Relaxed structures from a DFT study of the bcc Mo(110) / R-3m CaSi2(11-20) junction

They can include metastable forms and reference structures, such as a clean host or a free molecule. Learned potentials proposed many of the starting structures, and made any amorphous part.

The stack (10 Ca, 50 Mo and 20 Si atoms), relaxed in r2SCAN under constraints:
80
Lattice="6.7841 0 0 2.2011 10.1649 0 0 0 33" pbc="T T F"
Mo 2.145 0.508 6.5
Mo 6.436 1.525 6.5
Mo 3.942 2.541 6.5
Mo 1.449 3.558 6.5
Mo 5.739 4.574 6.5
Mo 3.246 5.591 6.5
Mo 7.536 6.607 6.5
Mo 5.043 7.624 6.5
Mo 2.549 8.64 6.5
Mo 6.84 9.657 6.5
Mo 0 0 8.746
Mo 4.291 1.016 8.746
Mo 1.797 2.033 8.746
Mo 6.088 3.049 8.746
Mo 3.594 4.066 8.746
Mo 1.101 5.082 8.746
Mo 5.391 6.099 8.746
Mo 2.898 7.115 8.746
Mo 7.188 8.132 8.746
Mo 4.695 9.148 8.746
Mo 2.139 0.512 10.986
Mo 6.442 1.522 10.986
Mo 3.951 2.539 10.993
Mo 1.449 3.558 11
Mo 5.731 4.577 10.993
Mo 3.24 5.594 10.986
Mo 7.543 6.603 10.986
Mo 5.048 7.622 10.999
Mo 2.549 8.64 11.006
Mo 6.835 9.658 11
Mo 4.292 1.015 13.209
Mo 1.804 2.037 13.225
Mo 6.1 3.052 13.238
Mo 3.581 4.064 13.238
Mo 7.878 5.078 13.225
Mo 5.39 6.1 13.209
Mo 2.888 7.125 13.245
Mo 2.21 10.155 13.245
Mo 7.195 8.132 13.252
Mo 4.688 9.149 13.252
Mo 6.455 1.509 15.444
Mo 3.967 2.523 15.419
Mo 5.714 4.592 15.419
Mo 3.227 5.607 15.444
Mo 5.046 7.627 15.427
Mo 6.836 9.653 15.429
Mo 2.151 0.529 15.479
Mo 1.449 3.558 15.529
Mo 7.531 6.587 15.479
Mo 2.55 8.641 15.549
Si 6.493 3.195 17.351
Si 3.19 3.923 17.352
Si 7.437 8.18 17.428
Si 4.453 9.101 17.426
Ca 4.581 0.956 18.061
Ca 5.105 6.16 18.06
Ca 1.273 1.268 19.219
Ca 1.63 5.852 19.226
Si 3.68 3.289 19.6
Si 6.008 3.829 19.6
Si 3.688 8.254 19.639
Si 8.204 9.03 19.639
Si 7.127 3.137 21.546
Si 2.566 3.982 21.548
Ca 4.862 1.144 21.589
Ca 4.831 5.976 21.588
Si 7.061 8.127 21.559
Si 4.834 9.158 21.556
Ca 1.48 1.115 23.49
Si 3.724 3.152 23.49
Si 5.972 3.969 23.49
Ca 1.433 6.005 23.49
Si 3.683 8.166 23.49
Si 8.215 9.119 23.49
Ca 4.872 1.115 25.413
Si 7.116 3.152 25.413
Si 2.58 3.969 25.413
Ca 4.825 6.005 25.413
Si 7.075 8.166 25.413
Si 4.823 9.119 25.413

The stack (11 Ca, 50 Mo and 22 Si atoms), relaxed in r2SCAN under constraints:
83
Lattice="6.7841 0 0 2.2011 10.1649 0 0 0 33" pbc="T T F"
Mo 2.145 0.508 6.5
Mo 6.436 1.525 6.5
Mo 3.942 2.541 6.5
Mo 1.449 3.558 6.5
Mo 5.739 4.574 6.5
Mo 3.246 5.591 6.5
Mo 7.536 6.607 6.5
Mo 5.043 7.624 6.5
Mo 2.549 8.64 6.5
Mo 6.84 9.657 6.5
Mo 0 0 8.746
Mo 4.291 1.016 8.746
Mo 1.797 2.033 8.746
Mo 6.088 3.049 8.746
Mo 3.594 4.066 8.746
Mo 1.101 5.082 8.746
Mo 5.391 6.099 8.746
Mo 2.898 7.115 8.746
Mo 7.188 8.132 8.746
Mo 4.695 9.148 8.746
Mo 2.144 0.503 10.995
Mo 6.437 1.52 10.993
Mo 3.935 2.538 10.989
Mo 1.45 3.564 10.981
Mo 5.745 4.572 10.987
Mo 3.255 5.59 10.998
Mo 7.537 6.61 11.009
Mo 5.043 7.628 11.005
Mo 2.547 8.635 10.995
Mo 6.837 9.654 10.992
Mo 6.765 0.006 13.228
Mo 4.282 1.009 13.223
Mo 1.797 2.035 13.225
Mo 6.086 3.058 13.193
Mo 3.592 4.071 13.208
Mo 1.112 5.087 13.226
Mo 4.695 9.146 13.239
Mo 5.404 6.101 13.252
Mo 2.904 7.1 13.269
Mo 7.198 8.119 13.28
Mo 2.155 0.461 15.449
Mo 6.419 1.555 15.409
Mo 3.946 2.576 15.434
Mo 1.459 3.534 15.421
Mo 5.725 4.576 15.369
Mo 3.24 5.635 15.49
Mo 5.035 7.652 15.539
Mo 2.582 8.671 15.482
Mo 6.817 9.604 15.539
Mo 7.534 6.544 15.579
Si 1.982 2.012 17.342
Si 6.685 0.098 17.399
Si 4.31 1.091 17.416
Si 5.35 5.96 17.433
Si 2.526 7.207 17.468
Si 6.814 7.93 17.594
Ca 6.243 3.163 18.026
Ca 2.928 4.541 18.396
Ca 4.487 9.24 18.632
Si 2.037 2.041 19.949
Si 2.118 7.143 20.013
Si 4.319 2.791 20.176
Si 6.768 8.198 20.152
Ca 6.365 0.324 20.359
Ca 6.367 5.215 20.43
Si 0.962 2.952 21.98
Si 3.18 8.216 21.99
Ca 3.189 0.304 22.129
Ca 3.124 5.072 22.149
Si 5.426 7.338 22.131
Si 5.42 2.417 22.164
Ca 6.604 0.267 24.085
Si 2.065 2.303 24.085
Si 4.313 3.121 24.085
Ca 6.558 5.157 24.085
Si 2.024 7.318 24.085
Si 6.555 8.271 24.085
Ca 3.212 0.267 26.008
Si 5.457 2.303 26.008
Si 0.921 3.121 26.008
Ca 3.166 5.157 26.008
Si 5.416 7.318 26.008
Si 3.163 8.271 26.008

The stack (11 Ca, 50 Mo and 22 Si atoms), relaxed in r2SCAN under constraints:
83
Lattice="6.7841 0 0 2.2011 10.1649 0 0 0 33" pbc="T T F"
Mo 2.145 0.508 6.5
Mo 6.436 1.525 6.5
Mo 3.942 2.541 6.5
Mo 1.449 3.558 6.5
Mo 5.739 4.574 6.5
Mo 3.246 5.591 6.5
Mo 7.536 6.607 6.5
Mo 5.043 7.624 6.5
Mo 2.549 8.64 6.5
Mo 6.84 9.657 6.5
Mo 0 0 8.746
Mo 4.291 1.016 8.746
Mo 1.797 2.033 8.746
Mo 6.088 3.049 8.746
Mo 3.594 4.066 8.746
Mo 1.101 5.082 8.746
Mo 5.391 6.099 8.746
Mo 2.898 7.115 8.746
Mo 7.188 8.132 8.746
Mo 4.695 9.148 8.746
Mo 2.145 0.499 11.002
Mo 6.438 1.521 11.003
Mo 3.935 2.535 10.998
Mo 1.445 3.555 10.99
Mo 5.739 4.57 10.98
Mo 3.245 5.59 10.99
Mo 7.54 6.608 10.996
Mo 5.044 7.625 10.999
Mo 2.55 8.648 10.999
Mo 6.845 9.655 10.996
Mo 4.286 1.018 13.241
Mo 1.786 2.026 13.248
Mo 6.084 3.031 13.234
Mo 3.598 4.072 13.207
Mo 7.866 5.077 13.215
Mo 5.392 6.104 13.216
Mo 2.901 7.113 13.234
Mo 7.206 8.13 13.241
Mo 4.707 9.165 13.243
Mo 6.776 -0.001 13.262
Mo 3.896 2.59 15.433
Mo 1.442 3.576 15.432
Mo 3.238 5.539 15.408
Mo 7.563 6.562 15.445
Mo 5.045 7.612 15.436
Mo 2.135 0.495 15.475
Mo 6.422 1.531 15.527
Mo 5.747 4.553 15.483
Mo 2.593 8.67 15.49
Mo 6.862 9.638 15.55
Si 4.09 1.142 17.41
Si 1.868 2.129 17.433
Si 5.47 6.103 17.416
Si 3.052 7.02 17.369
Si 7.607 8.032 17.428
Si 5.639 3.103 17.508
Ca 5.009 8.952 18.203
Ca 1.266 4.917 18.538
Ca 6.5 0.418 18.577
Si 7.635 7.989 20.048
Si 5.424 2.967 20.196
Ca 5.17 6.183 20.448
Si 3.118 8.741 20.36
Ca 3.077 1.025 20.458
Si 3.267 3.963 20.564
Si 6.534 8.865 22.118
Si 6.534 3.979 22.207
Ca 6.516 0.828 22.29
Ca 1.961 6.204 22.252
Si 4.221 8.296 22.328
Si 1.991 3.033 22.352
Ca 3.136 0.883 24.25
Si 5.386 3.044 24.25
Si 3.134 3.997 24.25
Ca 5.384 6.158 24.25
Si 7.629 8.195 24.25
Si 3.093 9.012 24.25
Ca 6.528 0.883 26.173
Si 1.994 3.044 26.173
Si 6.526 3.997 26.173
Ca 1.992 6.158 26.173
Si 4.237 8.195 26.173
Si 6.485 9.012 26.173

The stack (10 Ca, 50 Mo and 20 Si atoms), relaxed in r2SCAN under constraints:
80
Lattice="6.7841 0 0 2.2011 10.1649 0 0 0 33" pbc="T T F"
Mo 2.145 0.508 6.5
Mo 6.436 1.525 6.5
Mo 3.942 2.541 6.5
Mo 1.449 3.558 6.5
Mo 5.739 4.574 6.5
Mo 3.246 5.591 6.5
Mo 7.536 6.607 6.5
Mo 5.043 7.624 6.5
Mo 2.549 8.64 6.5
Mo 6.84 9.657 6.5
Mo 0 0 8.746
Mo 4.291 1.016 8.746
Mo 1.797 2.033 8.746
Mo 6.088 3.049 8.746
Mo 3.594 4.066 8.746
Mo 1.101 5.082 8.746
Mo 5.391 6.099 8.746
Mo 2.898 7.115 8.746
Mo 7.188 8.132 8.746
Mo 4.695 9.148 8.746
Mo 2.144 0.508 11.005
Mo 6.429 1.526 10.998
Mo 3.935 2.546 10.985
Mo 1.453 3.555 10.985
Mo 5.746 4.572 10.993
Mo 3.244 5.59 11.001
Mo 7.526 6.61 10.993
Mo 5.035 7.626 10.986
Mo 2.554 8.635 10.985
Mo 6.844 9.655 10.999
Mo 1.804 2.024 13.24
Mo 6.085 3.048 13.208
Mo 3.598 4.069 13.226
Mo 1.109 5.085 13.238
Mo 5.375 6.096 13.239
Mo 2.887 7.11 13.225
Mo 7.184 8.133 13.21
Mo 4.683 9.156 13.241
Mo 2.205 10.164 13.249
Mo 4.28 1.015 13.252
Mo 6.429 1.519 15.422
Mo 1.463 3.538 15.442
Mo 5.76 4.554 15.42
Mo 7.506 6.626 15.422
Mo 5.019 7.64 15.442
Mo 6.841 9.665 15.433
Mo 2.14 0.504 15.542
Mo 3.944 2.562 15.48
Mo 3.238 5.59 15.533
Mo 2.538 8.617 15.476
Si 4.984 5.955 17.35
Si 0.263 0.047 17.416
Si 3.975 0.967 17.427
Si 1.489 5.215 17.353
Ca 6.344 2.975 18.056
Ca 6.894 8.206 18.063
Ca 3.043 3.289 19.249
Ca 3.411 7.869 19.212
Si 3.247 0.113 19.643
Si 0.983 0.885 19.642
Si 5.454 5.311 19.598
Si 7.78 5.858 19.597
Si 2.107 5.165 21.544
Si 4.332 6.004 21.541
Si 4.395 1.018 21.555
Ca 6.628 3.168 21.585
Ca 6.593 7.999 21.584
Si 8.819 10.15 21.556
Si 3.243 0.025 23.485
Si 0.991 0.978 23.485
Ca 3.241 3.139 23.485
Si 5.485 5.176 23.485
Si 7.734 5.993 23.485
Ca 3.194 8.029 23.485
Si 6.635 0.025 25.408
Si 4.383 0.978 25.408
Ca 6.633 3.139 25.408
Si 2.093 5.176 25.408
Si 4.342 5.993 25.408
Ca 6.586 8.029 25.408

One of the parted halves (50 Mo atoms), relaxed in r2SCAN with the first 20 atoms held:
50
Lattice="6.7841 0 0 2.2011 10.1649 0 0 0 33" pbc="T T F"
Mo 2.145 0.508 6.5
Mo 6.436 1.525 6.5
Mo 3.942 2.541 6.5
Mo 1.449 3.558 6.5
Mo 5.739 4.574 6.5
Mo 3.246 5.591 6.5
Mo 7.536 6.607 6.5
Mo 5.043 7.624 6.5
Mo 2.549 8.64 6.5
Mo 6.84 9.657 6.5
Mo 0 0 8.746
Mo 4.291 1.016 8.746
Mo 1.797 2.033 8.746
Mo 6.088 3.049 8.746
Mo 3.594 4.066 8.746
Mo 1.101 5.082 8.746
Mo 5.391 6.099 8.746
Mo 2.898 7.115 8.746
Mo 7.188 8.132 8.746
Mo 4.695 9.148 8.746
Mo 2.145 0.508 10.992
Mo 6.436 1.525 10.991
Mo 3.942 2.541 10.992
Mo 1.449 3.558 10.992
Mo 5.739 4.574 10.992
Mo 3.246 5.591 10.992
Mo 7.536 6.608 10.992
Mo 5.043 7.624 10.992
Mo 2.549 8.64 10.991
Mo 6.84 9.657 10.992
Mo 0 0 13.247
Mo 4.291 1.017 13.246
Mo 1.797 2.033 13.247
Mo 6.087 3.049 13.247
Mo 3.594 4.066 13.247
Mo 1.101 5.083 13.247
Mo 5.391 6.099 13.247
Mo 2.897 7.116 13.247
Mo 7.188 8.132 13.247
Mo 4.695 9.148 13.246
Mo 2.146 0.509 15.388
Mo 6.436 1.524 15.39
Mo 3.943 2.541 15.39
Mo 1.449 3.558 15.389
Mo 5.739 4.575 15.389
Mo 3.245 5.59 15.391
Mo 7.537 6.607 15.389
Mo 5.042 7.623 15.389
Mo 2.55 8.641 15.39
Mo 6.84 9.657 15.389

One of the parted halves (10 Ca and 20 Si atoms), relaxed in r2SCAN with the first 12 atoms held:
30
Lattice="6.7841 0 0 2.2011 10.1649 0 0 0 33" pbc="T T F"
Ca 1.48 1.115 23.49
Si 3.724 3.152 23.49
Si 5.972 3.969 23.49
Ca 1.433 6.005 23.49
Si 3.683 8.166 23.49
Si 8.215 9.119 23.49
Ca 4.872 1.115 25.413
Si 7.116 3.152 25.413
Si 2.58 3.969 25.413
Ca 4.825 6.005 25.413
Si 7.075 8.166 25.413
Si 4.823 9.119 25.413
Si 7.041 3.457 17.417
Si 2.612 3.629 17.434
Ca 4.714 1.15 17.638
Ca 4.853 5.796 17.568
Si 4.781 9.121 17.693
Si 6.545 7.977 18.601
Ca 1.431 1.202 19.441
Si 3.664 3.317 19.515
Si 6.012 3.635 19.494
Ca 1.489 5.823 19.49
Si 3.692 8.104 19.547
Si 8.279 9.176 19.623
Ca 4.875 5.973 21.433
Ca 4.849 1.142 21.514
Si 7.09 3.236 21.531
Si 2.615 3.882 21.539
Si 7.056 8.177 21.491
Si 4.766 9.096 21.52
